Relaxed structures: Fm-3m CoSi2(110) on Pm-3n Mo3Ga(100)

6 cells of CoSi2(110) on 5 of Mo3Ga(100), with [1-10] along [012]; the film is strained by +4.0% and −2.0% in the plane and −1.1% along its normal. The learned potential PET-MAD placed the film on the substrate, for up to three pairs of terminations. DFT then relaxed up to 6 Å on each side of the interface, with the rest of the substrate held and the rest of the film rigid, and the same atoms of each slab alone.

The interface (42 Co, 25 Ga, 75 Mo and 84 Si atoms), relaxed in r2SCAN+rVV10:
226
Lattice="4.9352 9.8703 0 -9.8703 4.9352 0 0 0 38.4" pbc="T T F"
Mo -0.024 2.463 7.236
Mo -4.959 7.398 7.236
Mo -0.024 7.398 7.236
Mo -4.959 12.334 7.236
Mo -0.024 12.334 7.236
Ga 0.001 -0.001 8.257
Ga -4.934 4.934 8.257
Ga 0.001 4.934 8.257
Ga -4.934 9.87 8.257
Ga 0.001 9.87 8.257
Mo -2.464 1.248 8.402
Mo -2.464 3.688 8.401
Mo -7.399 6.183 8.402
Mo -2.464 6.183 8.402
Mo 2.471 6.183 8.402
Mo -7.399 8.624 8.401
Mo -2.464 8.624 8.401
Mo 2.471 8.624 8.401
Mo -2.464 11.118 8.402
Mo -2.464 13.559 8.401
Mo -4.933 2.469 9.532
Mo 0.002 2.469 9.532
Mo -4.933 7.404 9.532
Mo 0.002 7.404 9.532
Mo -4.933 12.339 9.532
Ga -2.465 2.469 10.823
Mo -8.643 4.937 10.781
Mo -6.162 4.936 10.778
Mo -3.708 4.937 10.781
Mo -1.227 4.936 10.778
Mo 1.227 4.937 10.781
Ga -7.4 7.404 10.823
Ga -2.465 7.404 10.823
Ga 2.47 7.404 10.823
Mo -6.162 9.871 10.778
Mo -3.708 9.872 10.781
Mo -1.227 9.871 10.778
Mo 1.227 9.872 10.781
Mo 3.708 9.871 10.778
Ga -2.465 12.339 10.823
Mo -4.933 2.467 12.05
Mo 0.002 2.467 12.05
Mo -4.933 7.402 12.05
Mo 0.002 7.402 12.05
Mo -4.933 12.337 12.05
Ga 0 0 13.254
Mo -2.468 1.234 13.254
Mo -7.403 3.701 13.254
Mo -2.468 3.701 13.254
Ga -4.935 4.935 13.254
Ga 0 4.935 13.254
Mo -7.403 6.169 13.254
Mo -2.468 6.169 13.254
Mo 2.468 6.169 13.254
Mo -7.403 8.636 13.254
Mo -2.468 8.636 13.254
Mo 2.468 8.636 13.254
Ga -4.935 9.87 13.254
Ga 0 9.87 13.254
Mo -2.468 11.104 13.254
Mo -4.942 2.473 14.54
Mo 0.007 7.398 14.54
Mo -4.935 12.338 14.549
Mo -0.003 2.474 14.55
Mo -4.932 7.396 14.55
Ga -2.481 2.49 15.669
Mo -8.657 4.944 15.713
Mo -6.187 4.938 15.683
Mo -3.706 4.934 15.668
Mo -1.229 4.936 15.668
Mo 1.252 4.931 15.683
Ga -7.402 7.402 15.689
Ga -2.453 7.38 15.669
Ga 2.479 7.411 15.664
Mo -3.696 9.839 15.731
Mo -6.149 9.861 15.713
Mo -1.233 9.874 15.673
Mo 1.233 9.866 15.673
Mo 3.695 9.901 15.731
Ga -2.479 12.329 15.665
Mo -0.012 2.465 17.109
Mo -4.923 7.404 17.109
Mo 0.035 7.415 17.121
Mo -0.034 12.326 17.12
Mo -4.935 12.337 17.167
Mo -2.545 1.273 18.023
Ga -4.945 4.933 18.002
Ga 0.009 4.937 18.002
Mo 2.551 6.132 18.026
Mo -2.39 8.596 18.023
Mo -2.552 13.607 18.026
Mo -2.453 3.711 18.086
Mo -7.399 6.144 18.097
Mo -2.482 6.158 18.086
Mo -7.407 8.66 18.097
Mo 2.412 8.679 18.051
Ga -0.001 9.871 18.077
Mo -2.413 11.061 18.052
Ga 4.877 9.849 18.178
Ga -4.878 9.89 18.178
Co -0.011 3.708 20.014
Co -4.928 6.16 20.014
Si 3.751 7.919 20.04
Si -3.756 11.819 20.04
Si 0.534 1.499 20.087
Si -4.369 3.804 20.135
Si -0.572 6.064 20.134
Co 1.552 7.04 20.057
Si -5.474 8.369 20.087
Co -3.373 9.533 20.144
Co 3.369 10.205 20.145
Co -1.557 12.698 20.059
Si 1.262 9.293 20.246
Si -1.265 10.445 20.246
Si -1.956 2.571 20.269
Si 1.962 4.805 20.275
Si -6.901 5.062 20.276
Si -2.983 7.297 20.269
Co -4.938 12.336 21.88
Si 1.183 3.09 21.976
Co -3.255 3.269 22.013
Si -1.19 4.327 21.965
Si -3.749 5.54 21.965
Co -8.199 5.754 21.985
Si 2.822 6.414 21.968
Co -1.685 6.598 22.013
Si -6.122 6.778 21.976
Si 0.404 7.594 21.994
Si -2.114 8.872 22.017
Co -6.611 9.049 21.985
Si 4.542 9.676 22.001
Co -0.002 9.868 21.983
Si -4.546 10.061 22
Si 2.11 10.865 22.018
Si -0.408 12.143 21.995
Si -2.828 13.324 21.969
Si 0.421 1.437 23.836
Co 0.002 3.704 23.829
Si -4.522 3.902 23.842
Si -0.418 5.965 23.842
Co -4.941 6.164 23.829
Co 1.652 6.993 23.834
Si 3.729 8.003 23.817
Si -5.361 8.431 23.836
Si -3.734 11.734 23.817
Co -1.657 12.745 23.834
Si -2.04 2.664 23.863
Si 2.057 4.728 23.852
Si -6.996 5.139 23.852
Si -2.899 7.203 23.863
Si 1.225 9.255 23.852
Co -3.305 9.473 23.856
Co 3.301 10.265 23.856
Si -1.229 10.482 23.852
Si 1.225 3.086 25.696
Co -3.292 3.289 25.696
Si -1.23 4.313 25.696
Si -3.71 5.554 25.696
Co -8.227 5.756 25.696
Si 2.87 6.376 25.696
Co -1.647 6.579 25.696
Si -6.165 6.78 25.696
Si 0.416 7.603 25.696
Si -2.065 8.844 25.696
Co -6.582 9.047 25.696
Si 4.515 9.666 25.696
Co -0.002 9.869 25.696
Si -4.52 10.07 25.696
Si 2.061 10.893 25.696
Si -0.42 12.134 25.696
Co -4.937 12.337 25.696
Si -2.875 13.361 25.696
Si 0.422 1.428 27.534
Si -2.072 2.677 27.534
Si -4.513 3.896 27.534
Si 2.067 4.718 27.534
Si -7.007 5.144 27.534
Si -0.427 5.967 27.534
Si -2.868 7.186 27.534
Si 3.712 8.008 27.534
Si -5.362 8.434 27.534
Si 1.218 9.257 27.534
Si -1.223 10.476 27.534
Si -3.717 11.725 27.534
Co -0.005 3.696 27.552
Co -4.94 6.164 27.552
Co 1.641 6.986 27.552
Co -3.295 9.454 27.552
Co 3.286 10.276 27.552
Co -1.65 12.744 27.552
Si 1.215 3.09 29.397
Co -3.295 3.286 29.415
Si -1.222 4.308 29.395
Si -3.72 5.558 29.397
Co -8.23 5.754 29.415
Si 2.86 6.38 29.397
Co -1.65 6.577 29.415
Si -6.157 6.776 29.395
Si 0.423 7.598 29.395
Si -2.075 8.848 29.397
Co -6.585 9.044 29.415
Si 4.505 9.67 29.397
Co -0.005 9.867 29.415
Si -4.512 10.066 29.395
Si 2.068 10.888 29.395
Si -0.43 12.138 29.397
Co -4.94 12.334 29.415
Si -2.867 13.356 29.395
Si 0.332 1.478 31.153
Si -1.984 2.637 31.153
Co -0.004 3.702 31.216
Si -4.603 3.945 31.153
Si 1.977 4.768 31.153
Si -6.92 5.105 31.153
Si -0.339 5.927 31.153
Co -4.939 6.169 31.216
Co 1.641 6.992 31.216
Si -2.958 7.235 31.153
Si 3.622 8.058 31.153
Si -5.275 8.395 31.153
Si 1.306 9.217 31.153
Co -3.294 9.459 31.216
Co 3.286 10.282 31.216
Si -1.313 10.525 31.153
Si -3.629 11.685 31.153
Co -1.649 12.749 31.216

The strained slab of Fm-3m CoSi2(110) alone (42 Co and 84 Si atoms), relaxed in r2SCAN+rVV10:
126
Lattice="4.9352 9.8703 0 -9.8703 4.9352 0 0 0 25.6" pbc="T T F"
Co -0.003 3.7 7.206
Co -4.938 6.168 7.206
Co 1.642 6.99 7.206
Co -3.293 9.457 7.206
Co 3.287 10.28 7.206
Co -1.648 12.748 7.206
Si 0.387 1.448 7.316
Si -2.039 2.662 7.316
Si -4.548 3.916 7.316
Si 2.032 4.739 7.316
Si -6.973 5.129 7.316
Si -0.394 5.952 7.316
Si -2.902 7.206 7.316
Si 3.677 8.029 7.316
Si -5.33 8.42 7.316
Si 1.251 9.242 7.316
Si -1.258 10.496 7.316
Si -3.684 11.709 7.316
Si 1.211 3.093 9.081
Co -3.293 3.289 9.085
Si -1.218 4.307 9.081
Si -3.724 5.561 9.081
Co -8.228 5.756 9.084
Si 2.856 6.383 9.081
Co -1.648 6.579 9.085
Si -6.153 6.775 9.081
Si 0.428 7.597 9.081
Si -2.079 8.851 9.081
Co -6.584 9.047 9.085
Si 4.501 9.673 9.081
Co -0.003 9.869 9.085
Si -4.508 10.065 9.081
Si 2.072 10.888 9.081
Si -0.434 12.141 9.081
Co -4.938 12.337 9.085
Si -2.863 13.355 9.081
Co -0.003 3.7 10.941
Co -4.938 6.168 10.941
Co 1.642 6.99 10.941
Co -3.293 9.458 10.941
Co 3.287 10.28 10.941
Co -1.648 12.748 10.941
Si 0.418 1.433 10.951
Si -2.07 2.677 10.951
Si -4.517 3.901 10.951
Si 2.063 4.723 10.951
Si -7.005 5.145 10.951
Si -0.424 5.967 10.951
Si -2.872 7.191 10.951
Si 3.708 8.014 10.951
Si -5.36 8.435 10.951
Si 1.221 9.257 10.951
Si -1.227 10.481 10.951
Si -3.715 11.725 10.951
Si 1.224 3.086 12.802
Co -3.293 3.289 12.802
Si -1.23 4.313 12.802
Si -3.711 5.554 12.802
Co -8.228 5.757 12.802
Si 2.869 6.376 12.802
Co -1.648 6.579 12.802
Si -6.166 6.781 12.802
Si 0.415 7.603 12.802
Si -2.066 8.844 12.802
Co -6.583 9.047 12.802
Si 4.514 9.667 12.802
Co -0.003 9.87 12.802
Si -4.521 10.071 12.802
Si 2.06 10.893 12.802
Si -0.421 12.134 12.802
Co -4.938 12.337 12.802
Si -2.875 13.361 12.802
Si 0.421 1.429 14.639
Si -2.073 2.677 14.639
Si -4.514 3.896 14.639
Si 2.067 4.719 14.639
Si -7.008 5.145 14.639
Si -0.428 5.967 14.639
Si -2.869 7.186 14.639
Si 3.712 8.009 14.639
Si -5.363 8.435 14.639
Si 1.217 9.257 14.639
Si -1.224 10.476 14.639
Si -3.718 11.725 14.639
Co -0.005 3.697 14.658
Co -4.941 6.164 14.658
Co 1.64 6.987 14.658
Co -3.296 9.454 14.658
Co 3.285 10.277 14.658
Co -1.65 12.744 14.658
Si 1.214 3.09 16.503
Co -3.296 3.287 16.521
Si -1.223 4.309 16.501
Si -3.721 5.558 16.503
Co -8.231 5.754 16.521
Si 2.859 6.38 16.503
Co -1.651 6.577 16.521
Si -6.158 6.776 16.501
Si 0.422 7.599 16.501
Si -2.076 8.848 16.503
Co -6.586 9.044 16.521
Si 4.505 9.671 16.503
Co -0.006 9.867 16.521
Si -4.513 10.066 16.501
Si 2.067 10.889 16.501
Si -0.431 12.138 16.503
Co -4.941 12.335 16.521
Si -2.868 13.356 16.501
Si 0.331 1.478 18.259
Si -1.985 2.638 18.259
Co -0.005 3.702 18.322
Si -4.604 3.946 18.259
Si 1.976 4.768 18.259
Si -6.92 5.105 18.259
Si -0.34 5.928 18.259
Co -4.94 6.17 18.322
Co 1.64 6.992 18.322
Si -2.959 7.236 18.259
Si 3.621 8.058 18.259
Si -5.275 8.395 18.259
Si 1.305 9.218 18.259
Co -3.295 9.46 18.322
Co 3.285 10.282 18.322
Si -1.314 10.526 18.259
Si -3.63 11.685 18.259
Co -1.65 12.75 18.322

The interface (42 Co, 25 Ga, 75 Mo and 84 Si atoms), relaxed in r2SCAN+rVV10:
226
Lattice="4.9352 9.8703 0 -9.8703 4.9352 0 0 0 38.4" pbc="T T F"
Ga -2.473 2.466 7.47
Ga -7.408 7.401 7.47
Ga -2.473 7.401 7.47
Ga 2.462 7.401 7.47
Ga -2.473 12.336 7.47
Mo -8.643 4.93 7.821
Mo -6.165 4.935 7.821
Mo -3.707 4.93 7.821
Mo -1.229 4.935 7.821
Mo 1.228 4.93 7.821
Mo -6.164 9.87 7.821
Mo -3.707 9.865 7.821
Mo -1.229 9.87 7.821
Mo 1.228 9.865 7.821
Mo 3.706 9.87 7.821
Mo -0.003 2.465 8.68
Mo -4.938 7.4 8.68
Mo -0.003 7.4 8.68
Mo -4.938 12.335 8.68
Mo -0.003 12.335 8.68
Mo -2.468 1.244 10.015
Mo -2.467 3.691 10.014
Mo -7.403 6.18 10.015
Mo -2.468 6.18 10.015
Mo 2.467 6.18 10.015
Mo -7.403 8.626 10.014
Mo -2.467 8.626 10.014
Mo 2.468 8.626 10.014
Mo -2.468 11.115 10.015
Mo -2.467 13.561 10.014
Ga 0.001 0 10.114
Ga -4.934 4.935 10.114
Ga 0.001 4.935 10.114
Ga -4.934 9.87 10.114
Ga 0.001 9.87 10.114
Mo -4.936 2.467 11.227
Mo 0 2.467 11.227
Mo -4.936 7.403 11.227
Mo -0.001 7.403 11.227
Mo -4.936 12.338 11.227
Ga -2.468 2.468 12.476
Mo -8.636 4.935 12.476
Mo -6.169 4.935 12.476
Mo -3.701 4.935 12.476
Mo -1.234 4.935 12.476
Mo 1.234 4.935 12.476
Ga -7.403 7.403 12.476
Ga -2.468 7.403 12.476
Ga 2.468 7.403 12.476
Mo -6.169 9.87 12.476
Mo -3.701 9.87 12.476
Mo -1.234 9.87 12.476
Mo 1.234 9.87 12.476
Mo 3.701 9.87 12.476
Ga -2.468 12.338 12.476
Mo -4.935 2.471 13.728
Mo -4.933 7.41 13.698
Mo 0 7.399 13.693
Mo -4.928 12.346 13.707
Mo -0.003 2.471 13.787
Mo -2.49 3.7 14.943
Ga -4.933 4.918 14.925
Ga -0.012 4.913 14.94
Mo -7.39 6.155 14.907
Mo 2.465 6.177 14.918
Mo -2.471 8.631 14.943
Mo -7.404 8.664 14.892
Mo 2.472 8.652 14.941
Ga -0.009 9.889 14.904
Mo -2.473 11.108 14.947
Ga -0.003 0.026 14.958
Mo -2.47 1.241 14.952
Mo -2.47 6.179 14.96
Ga -4.952 9.877 14.952
Mo -2.484 13.569 14.957
Mo -4.907 7.393 16.096
Mo -0.009 7.411 16.076
Mo -4.924 12.341 16.145
Mo -0.05 2.487 16.31
Mo -0.008 12.327 16.253
Ga -7.418 7.418 17.184
Mo 1.265 9.883 17.33
Ga -2.49 2.423 17.389
Mo -6.208 4.878 17.354
Mo -3.75 4.886 17.415
Mo -1.326 4.929 17.394
Mo -8.655 4.977 17.447
Mo 1.187 4.988 17.371
Ga 2.511 7.371 17.365
Mo -3.654 9.874 17.356
Mo -1.196 9.865 17.371
Ga -2.469 12.352 17.422
Ga -2.474 7.404 17.524
Mo -6.151 9.864 17.493
Mo 3.722 9.889 17.451
Mo -5.09 7.339 18.495
Mo 0.12 7.464 18.482
Mo -4.997 12.473 18.561
Mo 0.043 12.279 18.885
Mo -8.14 8.034 19.53
Si -0.502 1.97 19.596
Si -1.989 10.832 19.595
Co 2.362 10.955 19.624
Si -2.703 3.529 19.713
Co -2.306 13.407 19.678
Co -0.663 4.451 19.773
Si -5.177 4.861 19.797
Si 2.849 8.7 19.781
Si 0.345 9.774 19.781
Si 1.349 5.596 19.874
Si -7.638 5.694 19.895
Si -6.08 9.255 20.01
Co -4.067 10.058 19.969
Si -1.31 6.586 20.141
Si -3.584 7.868 20.232
Co -5.772 6.905 20.64
Co 0.877 7.718 20.613
Si -3.874 12.16 20.566
Co 0.717 1.534 21.648
Co -4.03 3.851 21.566
Si 3.642 10.363 21.614
Co -0.792 10.675 21.596
Si 0.347 3.808 21.746
Co -7.424 9.738 21.743
Si 1.363 11.496 21.671
Si -1.244 12.909 21.702
Co -5.568 13.023 21.671
Si -8.505 4.306 21.754
Si -1.964 4.894 21.753
Si -2.835 9.559 21.835
Si -5.312 10.682 21.847
Si 2.381 7.001 21.94
Co -2.401 7.209 21.918
Si -4.293 6.058 21.963
Si -7.264 7.564 22.03
Si -0.58 8.465 21.993
Co -5.754 6.812 23.521
Co 0.913 7.732 23.514
Si -0.395 2.089 23.586
Si -2.868 3.314 23.577
Co -0.805 4.356 23.626
Si -5.253 4.511 23.591
Si 1.246 5.414 23.633
Si -7.876 5.84 23.629
Si 3.034 8.725 23.589
Si 0.414 10.036 23.595
Co -4.067 10.156 23.643
Co 2.5 10.927 23.576
Si -1.996 11.227 23.587
Si -4.456 12.436 23.644
Co -2.411 13.495 23.601
Si -1.133 6.609 23.698
Si -3.704 7.897 23.685
Si -6.132 9.113 23.656
Si 0.442 3.777 25.468
Co -4.075 3.98 25.468
Si -2.012 5.004 25.468
Si -4.493 6.245 25.468
Co -9.01 6.448 25.468
Si 2.087 7.068 25.468
Co -2.43 7.271 25.468
Si -6.947 7.472 25.468
Si -0.367 8.294 25.468
Si -2.848 9.535 25.468
Co -7.365 9.738 25.468
Si 3.732 10.358 25.468
Co -0.785 10.561 25.468
Si -5.302 10.762 25.468
Si 1.278 11.585 25.468
Si -1.203 12.825 25.468
Co -5.72 13.028 25.468
Si -3.657 14.052 25.468
Si -0.36 2.12 27.306
Si -2.855 3.368 27.306
Co -0.787 4.388 27.324
Si -5.295 4.587 27.306
Si 1.285 5.41 27.306
Si -7.79 5.836 27.306
Si -1.21 6.658 27.306
Co -5.722 6.855 27.324
Co 0.858 7.678 27.324
Si -3.65 7.877 27.306
Si 2.93 8.7 27.306
Si -6.145 9.126 27.306
Si 0.436 9.948 27.306
Co -4.077 10.145 27.324
Co 2.503 10.968 27.324
Si -2.005 11.167 27.306
Si -4.5 12.416 27.306
Co -2.432 13.435 27.324
Si 0.433 3.781 29.169
Co -4.077 3.978 29.187
Si -2.004 5 29.167
Si -4.503 6.249 29.169
Co -9.012 6.445 29.187
Si 2.078 7.072 29.169
Co -2.432 7.268 29.187
Si -6.94 7.467 29.167
Si -0.359 8.29 29.167
Si -2.857 9.539 29.169
Co -7.367 9.736 29.187
Si 3.723 10.362 29.169
Co -0.787 10.558 29.187
Si -5.294 10.757 29.167
Si 1.286 11.58 29.167
Si -1.212 12.829 29.169
Co -5.722 13.026 29.187
Si -3.649 14.047 29.167
Si -0.45 2.169 30.925
Si -2.767 3.329 30.925
Si -5.386 4.637 30.925
Si 1.195 5.459 30.925
Si -7.702 5.796 30.925
Si -1.122 6.619 30.925
Si -3.74 7.927 30.925
Si 2.84 8.749 30.925
Si -6.057 9.086 30.925
Si 0.523 9.909 30.925
Si -2.095 11.217 30.925
Si -4.412 12.377 30.925
Co -0.787 4.393 30.988
Co -5.722 6.861 30.988
Co 0.858 7.683 30.988
Co -4.077 10.151 30.988
Co 2.503 10.973 30.988
Co -2.432 13.441 30.988
